Relaxed point defects in TmNbO4 (C2/c)

Each is one defect in a periodic cell, named by the atoms that it adds and removes. Nearby atoms may have rearranged, and its site needn't be the most stable one. Unless it was free, the lattice is the bulk crystal's, which may come from another functional.

Tm in place of one O atom (Nb10O39Tm11, charge -3), loosely relaxed in r2SCAN:
60
Lattice="7.1293 5.411 3.7506 7.1293 -5.411 3.7506 3.2799 5.411 -7.4935" pbc="T T T"
O 4.101 5.134 -6.467
O 5.71 3.023 -4.839
O 6.095 5.696 -4.778
Nb 4.117 4.269 -4.687
Tm 7.727 3.931 -4.635
O 2.645 3.203 -4.265
O 7.627 2.299 -3.121
Tm 9.846 1.54 -3.042
O 11.028 7.789 -3.017
Nb 5.892 1.219 -2.911
O 11.356 5.159 -2.919
O 4.505 4.986 -2.834
O 7.733 5.123 -2.762
Nb 9.576 6.575 -2.816
O 11.773 2.37 -2.48
O 4.45 2.299 -2.35
O 8.097 7.698 -2.43
O 9.444 3.148 -1.407
O 9.742 5.801 -1.055
O 6.066 0.24 -1.023
Tm 7.884 1.56 -1
Tm 11.418 4.006 -0.983
Nb 7.888 4.353 -0.954
Tm 7.679 -1.566 -0.922
Tm 4.341 3.967 -0.867
O 13.16 5.632 -0.892
O 2.501 0.272 -0.848
O 5.987 5.704 -0.826
Nb 14.89 4.369 -0.744
O 6.359 3.088 -0.53
O 13.519 3.114 -0.503
O 11.229 2.277 0.436
O 4.054 2.289 0.61
O 4.456 -0.349 0.868
O 7.826 -0.297 0.897
Nb 9.984 0.95 0.853
Nb 2.674 1.044 0.947
Tm 13.201 1.345 0.934
O 8.028 5.08 0.866
Tm 9.616 6.804 0.948
O 11.236 5.073 0.966
Tm 5.995 1.46 1.111
O 15.192 5.211 1.056
O 8.241 2.21 1.193
O 9.36 -2.339 2.451
O 12.839 3.009 2.455
O 5.908 3.067 2.597
Nb 8.065 -1.005 2.711
Tm 8.015 3.879 2.73
O 9.817 0.205 2.798
Nb 11.476 4.325 2.764
O 6.158 0.322 2.93
O 6.611 -2.252 3.045
O 10.062 3.086 3.184
O 14.692 2.241 4.331
Nb 13.251 1.068 4.686
Tm 9.781 1.407 4.701
O 11.561 -0.377 4.859
O 11.836 2.252 5.059
O 13.496 0.272 6.447

Tm in place of one O atom (Nb10O39Tm11, charge +2, atomic moments summing to 0.9 μB), loosely relaxed in r2SCAN:
60
Lattice="7.1293 5.411 3.7506 7.1293 -5.411 3.7506 3.2799 5.411 -7.4935" pbc="T T T"
O 4.02 5.089 -6.323
O 5.73 2.981 -4.834
O 6.127 5.659 -4.793
Tm 7.791 3.943 -4.66
Nb 4.269 4.19 -4.629
O 2.711 3.221 -4.362
Tm 9.806 1.525 -3.112
O 7.629 2.215 -3.087
O 11.076 7.742 -3.065
Nb 5.896 1.288 -2.895
O 11.342 5.085 -2.944
Nb 9.62 6.566 -2.831
O 7.714 5.097 -2.747
O 4.472 2.444 -2.502
O 8.109 7.665 -2.483
O 11.707 2.325 -2.449
O 9.334 3.135 -1.324
O 6.075 0.354 -1.083
O 9.721 5.789 -1.058
Tm 11.408 4.028 -0.964
Nb 7.882 4.394 -0.955
Tm 7.996 1.415 -0.887
Tm 4.329 3.988 -0.881
O 2.428 0.247 -0.781
O 5.97 5.679 -0.849
O 13.099 5.675 -0.789
O 6.485 3.028 -0.657
Nb 14.935 4.313 -0.744
O 13.518 3.126 -0.554
O 11.286 2.376 0.52
O 4.059 2.277 0.572
O 4.472 -0.404 0.804
O 11.345 -0.222 0.799
O 8.04 5.082 0.832
O 7.949 -0.27 0.851
Tm 13.232 1.368 0.881
Nb 2.655 1.086 0.96
O 11.281 5.148 1.043
Tm 9.615 6.806 0.973
Tm 5.949 1.422 1.112
O 15.288 5.133 1.068
O 8.133 2.247 1.208
Nb 9.926 1.361 1.28
O 9.381 -2.33 2.455
O 12.852 3.04 2.495
O 5.905 3.063 2.597
Nb 8.054 -1.045 2.684
Tm 14.862 3.745 2.812
Tm 7.959 3.942 2.78
Nb 11.457 4.268 2.76
O 9.851 0.206 2.888
O 6.147 0.296 2.911
O 10.021 2.95 2.89
O 6.601 -2.273 2.99
O 14.707 2.218 4.34
Nb 13.227 1.095 4.664
Tm 9.787 1.331 4.772
O 11.521 -0.401 4.912
O 11.797 2.258 5.006
O 13.515 0.276 6.411

Tm in place of one O atom (Nb10O39Tm11, charge +4, atomic moments summing to 0.9 μB), loosely relaxed in r2SCAN:
60
Lattice="7.1293 5.411 3.7506 7.1293 -5.411 3.7506 3.2799 5.411 -7.4935" pbc="T T T"
O 3.972 5.114 -6.238
O 5.753 2.948 -4.788
O 6.164 5.652 -4.824
Tm 7.788 3.97 -4.705
Nb 4.265 4.142 -4.611
O 2.707 3.163 -4.373
Tm 9.79 1.517 -3.165
O 7.578 2.159 -3.042
O 11.351 5.073 -2.957
O 11.09 7.748 -3.042
Nb 5.86 1.316 -2.937
O 7.711 5.091 -2.759
Nb 9.627 6.577 -2.842
O 11.669 2.33 -2.464
O 4.463 2.474 -2.543
O 8.1 7.646 -2.501
O 9.275 3.081 -1.315
O 6.141 0.405 -1.157
O 9.691 5.74 -1.072
Tm 11.391 4.017 -0.967
Nb 7.88 4.426 -0.977
Tm 4.326 3.994 -0.872
O 5.989 5.648 -0.868
Tm 8.045 1.389 -0.833
O 13.028 5.682 -0.772
O 2.403 0.237 -0.748
O 6.55 3.013 -0.664
Nb 14.95 4.293 -0.739
O 13.499 3.145 -0.551
O 11.24 2.366 0.512
O 4.058 2.294 0.579
O 4.537 -0.379 0.767
O 8.064 -0.242 0.837
O 11.308 -0.203 0.753
Tm 13.215 1.366 0.848
O 8.038 5.08 0.81
Nb 2.639 1.113 0.966
Tm 9.584 6.804 0.977
Tm 5.932 1.45 1.13
O 15.363 5.109 1.06
O 11.279 5.183 1.058
O 8.133 2.261 1.239
Nb 9.905 1.41 1.39
O 9.377 -2.331 2.471
O 12.847 3.051 2.472
O 5.915 3.053 2.624
Nb 8.05 -1.059 2.699
Tm 14.88 3.721 2.791
Tm 7.957 3.959 2.809
Nb 11.469 4.275 2.753
O 9.894 0.203 2.917
O 6.171 0.304 2.902
O 10.028 2.948 2.904
O 6.582 -2.261 2.97
O 14.69 2.226 4.344
Nb 13.218 1.095 4.65
Tm 9.793 1.327 4.794
O 11.519 -0.398 4.939
O 11.796 2.263 5
O 13.537 0.275 6.387

Tm in place of one O atom (Nb10O39Tm11, charge -2, atomic moments summing to 0.9 μB), loosely relaxed in r2SCAN:
60
Lattice="7.1293 5.411 3.7506 7.1293 -5.411 3.7506 3.2799 5.411 -7.4935" pbc="T T T"
O 4.073 5.094 -6.435
O 5.72 3.016 -4.831
O 6.073 5.666 -4.756
Nb 4.168 4.253 -4.656
Tm 7.752 3.931 -4.633
O 2.651 3.24 -4.313
Tm 9.883 1.542 -3.06
O 7.663 2.255 -3.109
O 11.015 7.759 -3.028
Nb 5.883 1.264 -2.905
O 11.348 5.124 -2.917
Nb 9.586 6.552 -2.807
O 7.747 5.106 -2.747
O 4.435 2.372 -2.429
O 11.777 2.356 -2.439
O 8.096 7.665 -2.443
O 9.415 3.123 -1.353
O 6.067 0.283 -1.06
Tm 7.918 1.485 -0.976
Tm 11.428 4.01 -0.968
O 9.731 5.789 -1.034
O 2.461 0.241 -0.864
Tm 4.331 3.97 -0.869
Nb 7.886 4.36 -0.941
O 13.18 5.676 -0.854
Nb 14.918 4.356 -0.76
O 5.999 5.686 -0.828
O 6.386 3.052 -0.621
O 13.533 3.129 -0.511
O 11.234 2.335 0.484
O 4.07 2.289 0.565
O 7.87 -0.278 0.841
O 4.497 -0.352 0.882
O 11.557 -0.37 0.919
Nb 2.689 1.026 0.942
Nb 9.943 1.061 0.917
Tm 13.189 1.352 0.926
O 8.016 5.083 0.858
O 11.317 5.129 0.98
O 15.227 5.147 1.046
Tm 9.62 6.803 0.966
Tm 5.969 1.449 1.101
O 8.189 2.236 1.184
O 9.356 -2.329 2.45
O 12.831 2.989 2.469
O 5.905 3.087 2.581
Nb 8.066 -0.993 2.685
Tm 8.018 3.89 2.747
O 9.789 0.229 2.803
Tm 14.778 3.797 2.813
Nb 11.433 4.307 2.789
O 6.174 0.324 2.92
O 6.617 -2.248 3.033
O 10.015 3.046 3.195
O 14.708 2.235 4.34
Nb 13.246 1.091 4.678
Tm 9.777 1.401 4.707
O 11.537 -0.38 4.862
O 11.827 2.254 5.056
O 13.49 0.288 6.436

Tm in place of one Nb atom (Nb9O40Tm11, charge -1, atomic moments summing to 0.8 μB), relaxed in r2SCAN:
60
Lattice="7.1293 5.411 3.7506 7.1293 -5.411 3.7506 3.2799 5.411 -7.4935" pbc="T T T"
O 4.08 5.126 -6.409
O 5.746 3.106 -4.966
O 6.152 5.772 -4.833
Tm 7.813 4.06 -4.688
Nb 4.221 4.18 -4.729
O 2.749 3.022 -4.456
O 7.517 2.343 -3.14
O 11.212 7.897 -3.062
O 11.482 5.109 -2.942
Nb 6.054 1.215 -2.824
Tm 9.559 1.386 -2.81
Tm 9.558 6.632 -2.809
O 7.636 5.109 -2.678
O 7.91 7.898 -2.56
O 4.565 2.32 -2.499
O 11.6 2.342 -2.481
O 9.297 3.048 -1.267
O 6.25 0.351 -1.088
Tm 7.83 -1.392 -0.967
Nb 7.9 4.27 -0.954
Tm 4.357 4.008 -0.937
Tm 11.308 4.059 -0.933
Nb 14.9 4.175 -0.887
O 9.671 5.623 -0.944
O 9.485 0.298 -0.831
O 2.462 0.352 -0.788
O 12.967 5.772 -0.786
O 13.372 3.107 -0.66
O 6.42 3.118 -0.611
O 4.146 2.319 0.625
O 11.117 2.293 0.58
O 11.523 -0.388 0.751
O 4.538 -0.32 0.789
O 7.955 5.067 0.834
O 15.04 5.128 0.79
Nb 9.668 1.137 0.921
Nb 2.656 1.216 0.948
Tm 6.193 1.36 0.938
Tm 13.152 1.405 0.942
Tm 9.649 6.771 0.937
O 7.887 -0.344 1.04
O 11.301 5.091 1.085
O 8.229 2.293 1.284
O 9.423 -2.293 2.486
O 12.908 3.095 2.526
O 5.967 3.021 2.577
O 9.92 0.346 2.676
Nb 7.942 -1.142 2.827
O 6.169 0.21 2.819
Tm 8.012 4.021 2.838
Nb 11.485 4.258 2.812
O 13.052 0.347 2.951
O 6.544 -2.364 3.138
O 10.064 3.095 3.099
O 14.742 2.294 4.343
Nb 13.302 1.138 4.706
Tm 9.821 1.401 4.684
O 11.448 -0.39 4.877
O 11.853 2.292 5.047
O 13.487 0.298 6.457

Nb in place of one O atom (Nb11O39Tm10, charge +1), loosely relaxed in r2SCAN:
60
Lattice="7.1293 5.411 3.7506 7.1293 -5.411 3.7506 3.2799 5.411 -7.4935" pbc="T T T"
O 4.014 5.092 -6.372
O 5.733 3.029 -4.954
O 6.104 5.689 -4.788
Nb 4.263 4.169 -4.686
Tm 7.771 3.968 -4.639
O 2.71 3.2 -4.373
O 7.552 2.347 -3.082
O 11.065 7.754 -3.082
Tm 9.813 1.501 -3.033
O 11.419 5.113 -2.901
Nb 5.909 1.183 -2.786
Nb 9.585 6.613 -2.781
O 8.091 -0.163 -2.703
O 7.693 5.127 -2.722
O 4.496 2.395 -2.52
O 11.749 2.352 -2.495
O 8.113 7.744 -2.447
O 9.463 3.142 -1.377
Nb 7.882 1.657 -1.1
O 6.153 0.281 -0.955
Nb 7.904 4.307 -0.977
O 9.75 5.784 -1.045
Tm 7.755 -1.491 -0.859
Tm 4.336 3.973 -0.904
Tm 11.455 4.026 -0.95
O 5.936 5.705 -0.858
O 2.442 0.239 -0.795
Nb 14.929 4.357 -0.772
O 13.154 5.683 -0.79
O 6.362 3.077 -0.613
O 13.529 3.136 -0.537
O 11.245 2.315 0.521
O 4.097 2.246 0.584
O 4.443 -0.424 0.825
O 11.344 -0.281 0.757
O 8.035 5.039 0.829
Nb 2.689 1.083 0.944
Tm 13.256 1.393 0.91
O 8.154 2.217 1.006
Tm 9.62 6.79 0.961
O 7.794 -0.374 1.092
Nb 9.854 1.237 1.111
Tm 6.023 1.364 1.105
O 11.327 5.096 1.079
O 9.417 -2.362 2.482
O 12.892 3.052 2.492
O 5.913 3.095 2.566
Nb 8.041 -1.139 2.816
O 9.861 0.243 2.8
Tm 7.949 3.973 2.78
Nb 11.445 4.198 2.801
O 9.99 2.942 2.882
O 6.555 -2.299 3.041
O 6.108 0.321 2.996
O 14.725 2.225 4.332
Nb 13.253 1.099 4.638
Tm 9.801 1.335 4.742
O 11.5 -0.402 4.877
O 11.819 2.271 4.972
O 13.494 0.296 6.413

Nb in place of one O atom (Nb11O39Tm10, charge +3), loosely relaxed in r2SCAN:
60
Lattice="7.1293 5.411 3.7506 7.1293 -5.411 3.7506 3.2799 5.411 -7.4935" pbc="T T T"
O 4.01 5.089 -6.272
O 5.767 2.957 -4.812
O 6.182 5.643 -4.781
Tm 7.804 3.964 -4.668
Nb 4.265 4.115 -4.632
O 2.688 3.168 -4.389
Tm 9.809 1.534 -3.055
O 11.072 7.73 -3.063
O 7.622 2.284 -2.955
O 11.426 5.053 -2.951
Nb 5.897 1.312 -2.818
Nb 9.611 6.553 -2.795
O 7.77 5.051 -2.711
O 8.198 -0.2 -2.618
O 4.436 2.441 -2.549
O 8.111 7.652 -2.476
O 11.747 2.311 -2.433
O 9.461 3.069 -1.291
O 6.111 0.307 -1.078
O 9.777 5.737 -1.054
Nb 7.916 4.229 -0.96
Nb 7.945 1.478 -0.922
Tm 4.29 3.993 -0.896
Tm 11.46 4.016 -0.946
O 5.918 5.646 -0.869
O 2.395 0.225 -0.782
O 6.381 2.966 -0.7
Nb 14.948 4.354 -0.736
O 13.135 5.732 -0.712
O 13.536 3.17 -0.484
O 4.03 2.264 0.544
O 11.255 2.328 0.525
O 11.272 -0.221 0.715
O 4.478 -0.422 0.782
O 8.096 -0.126 0.773
O 7.985 5.072 0.79
Tm 13.233 1.332 0.891
Nb 2.66 1.051 0.968
Tm 9.571 6.787 0.957
Tm 5.941 1.445 1.069
O 8.11 2.386 1.065
O 11.303 5.149 1.077
Nb 9.812 1.408 1.242
O 9.354 -2.283 2.423
O 12.844 3.019 2.486
O 5.889 3.097 2.579
Nb 8.037 -1.012 2.703
O 9.853 0.282 2.831
O 9.976 2.917 2.837
Tm 14.858 3.779 2.802
Tm 7.924 3.988 2.789
Nb 11.444 4.221 2.76
O 6.201 0.325 2.896
O 6.611 -2.233 3.021
O 14.68 2.252 4.352
Nb 13.234 1.075 4.622
Tm 9.804 1.334 4.789
O 11.457 -0.408 4.92
O 11.811 2.257 4.998
O 13.491 0.303 6.414

Nb in place of one O atom (Nb11O39Tm10, charge +5), loosely relaxed in r2SCAN:
60
Lattice="7.1293 5.411 3.7506 7.1293 -5.411 3.7506 3.2799 5.411 -7.4935" pbc="T T T"
O 4.215 5.059 -6.459
O 6.18 5.672 -4.857
O 5.711 2.934 -4.692
Tm 7.773 3.964 -4.703
Nb 4.194 4.145 -4.72
O 2.754 3.037 -4.344
Tm 9.841 1.392 -3.134
Nb 5.869 1.256 -3.011
O 7.676 1.946 -2.965
O 11.341 5.078 -2.953
O 11.061 7.771 -3.015
O 7.656 5.08 -2.755
Nb 9.584 6.6 -2.831
O 11.689 2.306 -2.451
O 8.094 7.697 -2.491
O 4.471 2.336 -2.448
O 9.139 0.06 -1.504
Nb 14.836 3.998 -1.356
O 6.356 0.358 -1.248
O 9.211 3.1 -1.222
Tm 4.287 4.027 -1.068
O 9.624 5.716 -1.061
Tm 11.342 4.023 -0.973
Tm 7.808 -1.633 -0.896
Nb 7.796 4.511 -0.944
O 13.143 5.638 -0.867
O 6.027 5.746 -0.875
O 2.497 0.289 -0.814
Nb 8.051 1.512 -0.801
O 6.5 3.075 -0.694
O 13.426 3.169 -0.51
O 11.226 2.371 0.515
O 4.535 -0.336 0.707
O 11.322 -0.245 0.672
Tm 13.203 1.394 0.844
O 4.098 2.504 0.847
O 7.873 -0.192 0.911
Nb 2.656 1.099 0.94
O 7.919 5.169 0.884
O 11.379 5.152 1.023
Tm 9.576 6.806 0.981
Tm 5.981 1.348 1.118
O 8.078 2.321 1.159
Nb 9.83 1.411 1.263
O 9.377 -2.324 2.497
O 12.878 3.073 2.482
O 5.959 2.944 2.633
Nb 7.991 -1.082 2.72
Nb 11.448 4.216 2.726
O 9.775 0.235 2.792
Tm 7.932 3.966 2.794
O 6.115 0.273 2.945
O 9.979 2.948 2.858
O 6.541 -2.311 3.009
O 14.661 2.294 4.411
O 11.427 -0.303 4.606
Nb 13.188 1.149 4.679
Tm 9.751 1.349 4.709
O 11.749 2.313 4.97
O 13.169 0.132 6.429

Nb in place of one O atom (Nb11O39Tm10, charge +7), loosely relaxed in r2SCAN:
60
Lattice="7.1293 5.411 3.7506 7.1293 -5.411 3.7506 3.2799 5.411 -7.4935" pbc="T T T"
O 4.002 4.99 -6.313
O 6.079 5.656 -4.861
O 5.759 2.886 -4.715
Tm 7.735 3.931 -4.697
Nb 4.327 4.142 -4.596
O 2.792 3.187 -4.259
Tm 9.625 1.11 -3.024
O 11.086 7.716 -3.039
Nb 5.864 1.115 -2.943
Nb 9.617 6.589 -2.948
O 7.559 2.151 -2.811
O 11.307 5.041 -2.761
O 7.751 5.184 -2.834
O 11.469 2.406 -2.702
O 8.139 7.687 -2.479
O 4.607 2.353 -2.392
Tm 7.903 -1.522 -1.059
O 9.188 3.311 -1.143
O 9.639 5.907 -1.051
O 6.433 0.555 -0.959
Nb 14.844 4.128 -0.968
Tm 4.338 4.032 -0.875
Nb 7.88 4.884 -0.915
Nb 7.848 1.944 -0.822
Tm 11.35 4.023 -0.807
O 12.932 5.638 -0.843
O 6.101 5.88 -0.788
O 2.428 0.201 -0.71
O 13.351 3.009 -0.732
O 9.231 0.505 -0.609
O 6.546 3.327 -0.425
O 4.026 2.305 0.626
O 11.204 2.361 0.648
O 14.976 4.998 0.746
O 4.479 -0.412 0.786
Tm 13.235 1.434 0.847
O 11.452 -0.242 0.857
Nb 2.586 1.132 0.936
O 8.118 5.246 0.929
Tm 9.655 6.885 1.04
Nb 9.906 1.183 1.248
Tm 5.824 1.284 1.187
O 8.038 1.925 1.198
O 11.408 5.139 1.196
O 12.963 3.187 2.45
O 9.417 -2.311 2.513
O 5.894 2.856 2.679
O 6.402 0.014 2.843
O 9.737 0.158 2.816
O 9.923 2.819 2.823
Tm 7.915 3.919 2.822
Nb 11.398 4.065 2.853
O 6.348 -2.645 3.007
Nb 7.902 -1.546 3.253
O 14.71 2.462 4.427
Tm 9.77 1.294 4.731
O 11.45 -0.34 4.846
Nb 13.272 1.304 4.795
O 11.717 2.37 4.825
O 13.446 0.138 6.362

Nb in place of one O atom (Nb11O39Tm10, charge -1), loosely relaxed in r2SCAN:
60
Lattice="7.1293 5.411 3.7506 7.1293 -5.411 3.7506 3.2799 5.411 -7.4935" pbc="T T T"
O 4.083 5.092 -6.462
O 5.756 3.096 -4.989
O 6.13 5.73 -4.786
Nb 4.194 4.224 -4.678
Tm 7.757 3.96 -4.635
O 2.679 3.216 -4.304
O 7.563 2.312 -3.126
O 11.024 7.755 -3.059
Tm 9.822 1.46 -2.999
O 11.397 5.122 -2.886
Nb 5.918 1.165 -2.809
Nb 9.564 6.589 -2.778
O 7.698 5.121 -2.719
O 4.508 2.349 -2.463
O 11.746 2.354 -2.483
O 8.095 7.713 -2.434
O 9.44 3.17 -1.398
Nb 7.847 1.725 -1.091
O 6.163 0.299 -0.954
O 9.748 5.795 -1.027
Tm 7.749 -1.47 -0.897
Tm 4.314 3.997 -0.892
Tm 11.431 4.014 -0.941
Nb 7.891 4.343 -0.94
O 2.507 0.272 -0.821
Nb 14.902 4.339 -0.809
O 5.984 5.737 -0.817
O 13.135 5.681 -0.834
O 6.337 3.142 -0.561
O 13.499 3.134 -0.51
O 11.159 2.26 0.463
O 4.095 2.268 0.623
Nb 9.85 0.953 0.752
O 4.479 -0.382 0.851
O 11.562 -0.389 0.879
Tm 13.183 1.368 0.933
O 8.065 5.067 0.868
Nb 2.685 1.08 0.951
O 8.18 2.192 1.048
O 15.175 5.18 0.976
Tm 9.633 6.802 0.97
O 7.759 -0.421 1.053
Tm 6.048 1.387 1.111
O 11.327 5.073 1.058
O 9.411 -2.371 2.497
O 12.875 3.063 2.466
O 5.909 3.092 2.57
O 9.786 0.241 2.726
Nb 8.058 -1.106 2.808
Tm 7.986 3.927 2.758
Nb 11.447 4.234 2.828
O 6.132 0.314 2.986
O 6.582 -2.305 3.074
O 10.018 3.054 3.1
O 14.733 2.242 4.33
Nb 13.272 1.122 4.676
Tm 9.79 1.371 4.686
O 11.492 -0.369 4.853
O 11.84 2.283 4.998
O 13.49 0.283 6.423

Nb in place of one O atom (Nb11O39Tm10, charge -3, atomic moments summing to 1.8 μB), loosely relaxed in r2SCAN:
60
Lattice="7.1293 5.411 3.7506 7.1293 -5.411 3.7506 3.2799 5.411 -7.4935" pbc="T T T"
O 4.004 5.132 -6.476
O 5.717 3.028 -4.957
Tm 7.701 3.899 -4.861
O 5.993 5.702 -4.907
Nb 4.277 4.228 -4.779
O 2.777 3.077 -4.532
O 7.541 2.292 -3.118
O 11.24 7.795 -3.085
Tm 9.466 1.223 -2.929
O 11.541 5.061 -2.871
Nb 6.056 1.187 -2.794
O 7.618 5.048 -2.763
Nb 9.601 6.875 -2.81
Nb 9.59 4.242 -2.706
O 4.592 2.349 -2.491
O 7.946 7.743 -2.487
O 11.196 2.495 -2.336
O 6.31 0.401 -1.06
O 9.691 5.797 -1.089
Nb 14.95 4.144 -0.983
Tm 7.813 -1.412 -0.939
O 9.411 0.372 -0.869
Tm 4.353 3.952 -0.916
O 13.393 3.002 -0.764
O 13.027 5.731 -0.779
O 2.673 0.316 -0.669
Tm 11.493 4.066 -0.703
Nb 7.551 4.588 -0.731
O 6.358 3.124 -0.478
O 11.109 2.274 0.587
O 11.419 -0.395 0.724
O 4.224 2.291 0.674
O 4.81 -0.411 0.845
Tm 13.161 1.329 0.842
O 14.965 4.997 0.782
Nb 9.636 1.133 0.893
O 7.838 -0.301 1.036
Tm 6.195 1.382 0.976
Nb 2.479 1.49 0.955
Tm 9.699 6.812 1.018
O 8.274 5.162 1.053
O 11.349 5.151 1.151
O 8.24 2.31 1.298
O 12.927 3.168 2.364
O 9.826 0.244 2.643
O 6.016 2.924 2.711
O 9.451 -2.495 2.757
Nb 8.036 -1.183 2.783
O 12.855 0.362 2.777
Tm 8.057 4.019 2.862
Nb 11.487 4.253 2.914
O 6.446 -2.433 3.014
O 6.208 0.281 3.03
O 10.055 3.068 3.097
O 14.87 2.403 4.366
Nb 13.514 1.025 4.614
Tm 9.907 1.336 4.66
O 11.356 -0.454 4.815
O 11.833 2.23 4.912
O 13.358 0.138 6.428

Nb in place of one O atom (Nb11O39Tm10, charge +2, atomic moments summing to 0.8 μB), loosely relaxed in r2SCAN:
60
Lattice="7.1293 5.411 3.7506 7.1293 -5.411 3.7506 3.2799 5.411 -7.4935" pbc="T T T"
O 4.003 5.096 -6.316
O 5.746 2.996 -4.891
O 6.139 5.664 -4.782
Nb 4.266 4.144 -4.658
Tm 7.782 3.966 -4.645
O 2.692 3.196 -4.382
Tm 9.808 1.533 -3.06
O 11.07 7.743 -3.076
O 7.596 2.339 -3.017
O 11.425 5.085 -2.927
Nb 5.9 1.246 -2.789
Nb 9.598 6.586 -2.786
O 7.733 5.095 -2.711
O 8.148 -0.168 -2.648
O 11.749 2.332 -2.47
O 4.461 2.426 -2.538
O 8.113 7.707 -2.461
O 9.472 3.097 -1.336
O 6.123 0.275 -1.004
Nb 7.904 1.568 -1.033
Nb 7.907 4.248 -0.97
O 9.769 5.761 -1.049
Tm 7.728 -1.568 -0.897
Tm 4.311 3.978 -0.898
Tm 11.463 4.023 -0.95
O 5.924 5.669 -0.864
O 2.42 0.225 -0.786
O 6.355 3.017 -0.659
Nb 14.942 4.355 -0.749
O 13.156 5.707 -0.744
O 13.538 3.151 -0.517
O 11.265 2.326 0.522
O 4.067 2.246 0.566
O 11.294 -0.239 0.733
O 4.457 -0.436 0.806
O 8.013 5.05 0.804
Tm 13.253 1.361 0.901
O 7.945 -0.241 0.957
Nb 2.673 1.066 0.958
O 8.135 2.312 1.018
Tm 9.595 6.789 0.959
Tm 5.989 1.399 1.088
O 11.324 5.127 1.081
Nb 9.846 1.346 1.202
O 9.381 -2.325 2.461
O 12.863 3.024 2.495
O 5.903 3.095 2.572
Nb 8.038 -1.07 2.751
O 9.872 0.266 2.825
O 9.978 2.919 2.824
Tm 7.936 3.978 2.773
Nb 11.445 4.208 2.783
O 6.581 -2.263 3.006
O 6.152 0.32 2.953
O 14.703 2.232 4.339
Nb 13.238 1.084 4.626
Tm 9.798 1.328 4.775
O 11.482 -0.414 4.904
O 11.808 2.258 4.978
O 13.495 0.299 6.41

Nb in place of one O atom (Nb11O39Tm10, charge +4, atomic moments summing to 1 μB), loosely relaxed in r2SCAN:
60
Lattice="7.1293 5.411 3.7506 7.1293 -5.411 3.7506 3.2799 5.411 -7.4935" pbc="T T T"
O 4.242 5.072 -6.47
O 6.204 5.68 -4.846
O 5.689 2.958 -4.716
Tm 7.772 3.962 -4.686
Nb 4.165 4.159 -4.73
O 2.743 3.031 -4.343
Tm 9.837 1.421 -3.08
Nb 5.868 1.253 -3.003
O 7.65 2.004 -2.954
O 11.353 5.08 -2.956
O 11.048 7.768 -3.021
Nb 9.588 6.574 -2.795
O 7.654 5.01 -2.715
O 4.449 2.318 -2.459
O 11.721 2.311 -2.456
O 8.097 7.676 -2.479
O 9.155 0.035 -1.525
O 6.372 0.287 -1.326
O 9.323 3.082 -1.294
Nb 14.837 4.027 -1.338
Tm 4.285 4.016 -1.062
Tm 11.357 4.015 -0.978
O 9.664 5.713 -1.048
Tm 7.812 -1.608 -0.912
Nb 7.812 4.369 -0.915
O 5.992 5.731 -0.865
O 13.152 5.656 -0.87
O 2.508 0.296 -0.827
Nb 8.015 1.543 -0.784
O 6.369 3.032 -0.649
O 13.449 3.188 -0.468
O 11.26 2.359 0.517
O 4.55 -0.32 0.694
O 11.324 -0.255 0.67
O 7.844 -0.151 0.905
Nb 2.668 1.086 0.94
Tm 13.225 1.366 0.872
O 4.076 2.508 0.871
O 7.909 5.152 0.88
O 11.364 5.131 1.015
Tm 9.559 6.795 0.965
Tm 5.978 1.383 1.121
O 8.109 2.397 1.131
Nb 9.839 1.416 1.235
O 9.365 -2.31 2.475
O 12.88 3.052 2.493
O 5.965 2.973 2.62
Nb 7.985 -1.062 2.711
Nb 11.46 4.212 2.717
O 9.756 0.247 2.777
Tm 7.935 3.986 2.795
O 9.985 2.955 2.861
O 6.547 -2.294 3.019
O 6.101 0.285 2.958
O 14.657 2.301 4.406
O 11.394 -0.305 4.61
Nb 13.195 1.14 4.656
Tm 9.751 1.363 4.698
O 11.753 2.309 4.976
O 13.16 0.158 6.441

Nb in place of one O atom (Nb11O39Tm10, charge +6, atomic moments summing to 0.9 μB), loosely relaxed in r2SCAN:
60
Lattice="7.1293 5.411 3.7506 7.1293 -5.411 3.7506 3.2799 5.411 -7.4935" pbc="T T T"
O 3.98 5.045 -6.334
O 5.725 2.999 -4.878
O 6.054 5.706 -4.832
Tm 7.726 3.919 -4.658
Nb 4.305 4.189 -4.618
O 2.807 3.149 -4.287
O 11.066 7.713 -3.093
Tm 9.643 1.204 -3.05
O 7.55 2.199 -2.924
Nb 9.619 6.575 -2.903
Nb 5.889 1.015 -2.803
O 7.752 5.185 -2.805
O 11.508 2.444 -2.711
O 11.346 5.063 -2.729
O 8.143 7.695 -2.506
O 4.645 2.325 -2.399
O 9.189 3.263 -1.124
O 9.655 5.871 -1.036
Nb 7.78 1.824 -0.922
Tm 4.356 4.029 -0.896
Nb 14.831 4.191 -0.949
Nb 7.907 4.778 -0.909
O 6.343 0.385 -0.844
Tm 11.355 4.016 -0.796
O 12.99 5.651 -0.797
O 6.098 5.833 -0.79
O 2.433 0.205 -0.714
O 13.371 3.034 -0.7
O 9.207 0.446 -0.593
O 6.541 3.271 -0.483
O 4.033 2.301 0.611
O 11.195 2.327 0.617
O 4.433 -0.396 0.845
O 15.006 5.035 0.804
O 11.441 -0.255 0.869
Nb 2.603 1.132 0.939
Tm 13.228 1.424 0.871
O 8.102 5.231 0.921
Tm 9.674 6.868 1.029
Nb 9.854 1.205 1.236
Tm 5.854 1.314 1.207
O 8.036 1.955 1.186
O 11.355 5.084 1.204
O 9.439 -2.311 2.486
O 12.948 3.146 2.462
O 5.881 2.949 2.632
Tm 15.042 3.855 2.707
O 9.681 0.161 2.807
O 9.938 2.833 2.839
Tm 7.911 3.936 2.813
O 6.41 0.054 2.879
Nb 11.408 4.073 2.904
O 6.404 -2.566 2.986
Nb 7.96 -1.491 3.254
O 14.734 2.43 4.406
Nb 13.28 1.29 4.749
O 11.433 -0.335 4.828
Tm 9.765 1.314 4.758
O 11.737 2.375 4.834
O 13.43 0.193 6.358
